Relaxed structures from a DFT study of the aqueous cleavage of the Si-O bond of Si(OH)2F-OSiH3 (a cluster model of SiO2) by F⁻ with NH4⁺; 3 further explicit waters, its parts already together

They can include metastable forms and fragments. Learned potentials proposed many of the starting structures.

The reactants' complex (2 F, 15 H, 1 N, 6 O and 2 Si atoms, singlet), relaxed in B3LYP-D4 in a continuum of water:
26
pbc="F F F"
O -0.283 1.837 1.434
Si -0.787 0.349 1.778
O -1.599 -0.391 0.582
F -1.772 0.525 3.044
O 0.406 -0.631 2.252
Si 1.047 -2.135 2.46
F 1.08 2.134 -0.637
N 2.184 -0.225 -1.077
O -2.893 1.003 -1.207
O -0.096 -1.881 -1.22
O -0.737 1.99 -2.494
H 0.282 1.985 0.6
H -2.147 0.16 -0.064
H 1.318 -2.339 3.901
H 0.096 -3.163 1.975
H 2.311 -2.217 1.693
H 2.798 -0.492 -0.301
H 2.728 -0.231 -1.945
H 1.788 0.744 -0.904
H 1.396 -0.91 -1.148
H -3.409 1.735 -0.836
H -2.144 1.433 -1.704
H -0.019 -2.799 -0.919
H -0.684 -1.441 -0.565
H -0.025 2.095 -1.803
H -0.839 2.865 -2.896

The products' complex (2 F, 15 H, 1 N, 6 O and 2 Si atoms, singlet), relaxed in B3LYP-D4 in a continuum of water:
26
pbc="F F F"
O -2.651 0.804 2.119
Si -1.095 1.251 2.072
O -0.191 0.645 0.935
F -0.505 0.945 3.548
O -1.13 -0.733 -1.037
Si -0.235 -1.936 -1.727
F -1.069 2.871 2.054
N 1.456 1.907 -0.819
O 3.351 -0.209 -0.789
O 1.889 -0.995 1.381
O -3.609 -0.651 0.092
H -3.036 0.278 1.362
H -0.744 -0.198 -0.266
H -1.102 -2.588 -2.737
H 0.976 -1.392 -2.394
H 0.196 -2.94 -0.72
H 0.77 1.517 -0.112
H 2.225 1.207 -0.933
H 1.84 2.798 -0.488
H 0.987 2.058 -1.717
H 3.181 -0.812 -1.528
H 2.865 -0.604 -0.02
H 1.548 -1.902 1.374
H 1.088 -0.414 1.268
H -2.784 -0.752 -0.444
H -4.221 -0.155 -0.473

An intermediate (2 F, 15 H, 1 N, 6 O and 2 Si atoms, singlet), relaxed in B3LYP-D4 in a continuum of water:
26
pbc="F F F"
O 1.702 0.101 -0.6
Si 0.485 1.26 -0.564
O -1.143 0.834 -0.621
F 0.43 1.111 1.136
O 0.899 2.867 -0.434
Si 1.208 4.065 -1.518
F 0.517 1.356 -2.303
N -0.124 -1.253 2.518
O -2.309 -1.225 0.709
O 1.388 -2.455 0.484
O -1.017 -3.219 -0.702
H 2.031 -0.067 -1.496
H -1.495 0.812 -1.523
H 1.517 5.287 -0.734
H 0.033 4.34 -2.381
H 2.377 3.743 -2.373
H 0.154 -0.269 2.382
H 0.514 -1.837 1.926
H -0.079 -1.521 3.505
H -1.085 -1.354 2.138
H -3.269 -1.106 0.75
H -1.95 -0.425 0.244
H 0.594 -2.801 0.013
H 1.54 -1.566 0.088
H -1.584 -2.58 -0.207
H -1.335 -4.096 -0.439
